Relaxed crystal structures

W2RuC (P63/mmc), relaxed in r2SCAN:
{"group": "P6_3/mmc", "cell": {"a": 2.992, "c": 13.326}, "sites": [["W", "4f", "1/3", "2/3", 0.5897], ["Ru", "2c", "1/3", "2/3", 0.25], ["C", "2a", 0, 0, 0]]}

W2RuC (P-6m2), relaxed in r2SCAN:
{"group": "P-6m2", "cell": {"a": 2.85, "c": 7.202}, "sites": [["W", "2h", "1/3", "2/3", 0.1966], ["Ru", "1b", 0, 0, 0.5], ["C", "1a", 0, 0, 0]]}

WRu (Pmma), no spin, relaxed in r2SCAN:
{"group": "Pmma", "cell": {"a": 4.404, "b": 2.826, "c": 4.73}, "sites": [["W", "2f", 0.25, 0.5, 0.8118], ["Ru", "2e", 0.25, 0, 0.3121]]}

WRu (Pnma), no spin, relaxed in r2SCAN:
{"group": "Pbnm", "cell": {"a": 5.474, "b": 4.915, "c": 4.4}, "sites": [["W", "4c", 0.111, 0.8811, 0.25], ["Ru", "4c", 0.6291, 0.9103, 0.25]]}

W2RuC (P-6m2), relaxed in r2SCAN:
{"group": "P-6m2", "cell": {"a": 2.848, "c": 14.407}, "sites": [["W", "1c", "1/3", "2/3", 0], ["C", "2g", 0, 0, 0.0993], ["W", "2h", "1/3", "2/3", 0.1974], ["Ru", "2g", 0, 0, 0.3498], ["W", "1d", "1/3", "2/3", 0.5]]}

W2RuC (P-3m1), relaxed in r2SCAN:
{"group": "P-3m1", "cell": {"a": 2.849, "c": 14.501}, "sites": [["W", "2d", "1/3", "2/3", 0.0845], ["C", "2d", "2/3", "1/3", 0.18], ["W", "2d", "1/3", "2/3", 0.2798], ["Ru", "2d", "2/3", "1/3", 0.4264]]}

W2RuC (P63/mmc), relaxed in r2SCAN:
{"group": "P6_3/mmc", "cell": {"a": 2.848, "c": 14.416}, "sites": [["W", "4f", "1/3", "2/3", 0.1521], ["Ru", "2a", 0, 0, 0], ["C", "2b", 0, 0, 0.25]]}

W2RuC (P-6m2), no spin, relaxed in r2SCAN:
{"group": "P-6m2", "cell": {"a": 2.847, "c": 14.42}, "sites": [["W", "1c", "1/3", "2/3", 0], ["C", "2g", 0, 0, 0.0992], ["W", "2h", "1/3", "2/3", 0.1971], ["Ru", "2g", 0, 0, 0.3497], ["W", "1f", "2/3", "1/3", 0.5]]}

W2RuC (P-3m1), relaxed in r2SCAN:
{"group": "P-3m1", "cell": {"a": 2.882, "c": 7.028}, "sites": [["W", "2d", "1/3", "2/3", 0.1895], ["Ru", "1b", 0, 0, 0.5], ["C", "1a", 0, 0, 0]]}

W2RuC (P-6m2), relaxed in r2SCAN:
{"group": "P-6m2", "cell": {"a": 5.69, "c": 21.767}, "sites": [["C", "1c", "1/3", "2/3", 0], ["C", "3j", 0.8336, 0.1664, 0], ["W", "2i", "2/3", "1/3", 0.0659], ["W", "6n", 0.1679, 0.8321, 0.0646], ["W", "2h", "1/3", "2/3", 0.1784], ["Ru", "6n", 0.8342, 0.1658, 0.1656], ["W", "2i", "2/3", "1/3", 0.2558], ["Ru", "6n", 0.1659, 0.8341, 0.2687], ["W", "2h", "1/3", "2/3", 0.3682], ["W", "6n", 0.8319, 0.1681, 0.3696], ["C", "2i", "2/3", "1/3", 0.4348], ["C", "6n", 0.1666, 0.8334, 0.434], ["W", "1d", "1/3", "2/3", 0.5], ["W", "3k", 0.8335, 0.1665, 0.5]]}

W2RuC (Amm2), relaxed in r2SCAN:
{"group": "Amm2", "cell": {"a": 143.152, "b": 2.936, "c": 4.837}, "sites": [["W", "2a", 0, 0, 0], ["C", "4c", 0.01, 0, 0.3368], ["W", "4c", 0.0199, 0, 0], ["C", "4c", 0.0299, 0, 0.3368], ["W", "4c", 0.0398, 0, 0], ["C", "4c", 0.0498, 0, 0.3368], ["W", "4c", 0.0598, 0, 0], ["C", "4c", 0.0697, 0, 0.3368], ["W", "4c", 0.0797, 0, 0.0001], ["C", "4c", 0.0897, 0, 0.3368], ["W", "4c", 0.0996, 0, 0.0001], ["C", "4c", 0.1096, 0, 0.3368], ["W", "4c", 0.1195, 0, 0.0001], ["C", "4c", 0.1295, 0, 0.3368], ["W", "4c", 0.1394, 0, 0.0001], ["C", "4c", 0.1494, 0, 0.3367], ["W", "4c", 0.1594, 0, 0.0001], ["C", "4c", 0.1694, 0, 0.3366], ["W", "4c", 0.1793, 0, 0.0001], ["C", "4c", 0.1893, 0, 0.3373], ["W", "4c", 0.1991, 0, 0.0002], ["Ru", "4c", 0.2143, 0, 0.3461], ["Ru", "4c", 0.2288, 0, 0.0092], ["Ru", "4c", 0.243, 0, 0.3458], ["Ru", "4c", 0.2574, 0, 0.0086], ["Ru", "4c", 0.2718, 0, 0.3447], ["Ru", "4c", 0.2862, 0, 0.0087], ["Ru", "4c", 0.3006, 0, 0.3454], ["Ru", "4c", 0.3149, 0, 0.0095], ["Ru", "4c", 0.3292, 0, 0.3464], ["Ru", "4c", 0.3439, 0, 0.0084], ["W", "4c", 0.3586, 0, 0.3604], ["W", "4c", 0.3743, 0, 0.8574], ["W", "4c", 0.39, 0, 0.3579], ["W", "4c", 0.4057, 0, 0.8585], ["W", "4c", 0.4214, 0, 0.359], ["W", "4c", 0.4371, 0, 0.8594], ["W", "4c", 0.4529, 0, 0.3596], ["W", "4c", 0.4686, 0, 0.8597], ["W", "4c", 0.4843, 0, 0.3598], ["W", "2b", 0.5, 0, 0.8598]]}

WRu (P63/mmc), no spin, relaxed in r2SCAN:
{"group": "P6_3/mmc", "cell": {"a": 2.769, "c": 8.852}, "sites": [["Ru", "2a", 0, 0, 0], ["W", "2c", "1/3", "2/3", 0.25]]}

W2RuC (P63/mmc), relaxed in r2SCAN:
{"group": "P6_3/mmc", "cell": {"a": 2.848, "c": 28.82}, "sites": [["Ru", "2a", 0, 0, 0], ["W", "4f", "1/3", "2/3", 0.076], ["C", "4e", 0, 0, 0.125], ["W", "4f", "1/3", "2/3", 0.1741], ["Ru", "2b", 0, 0, 0.25]]}
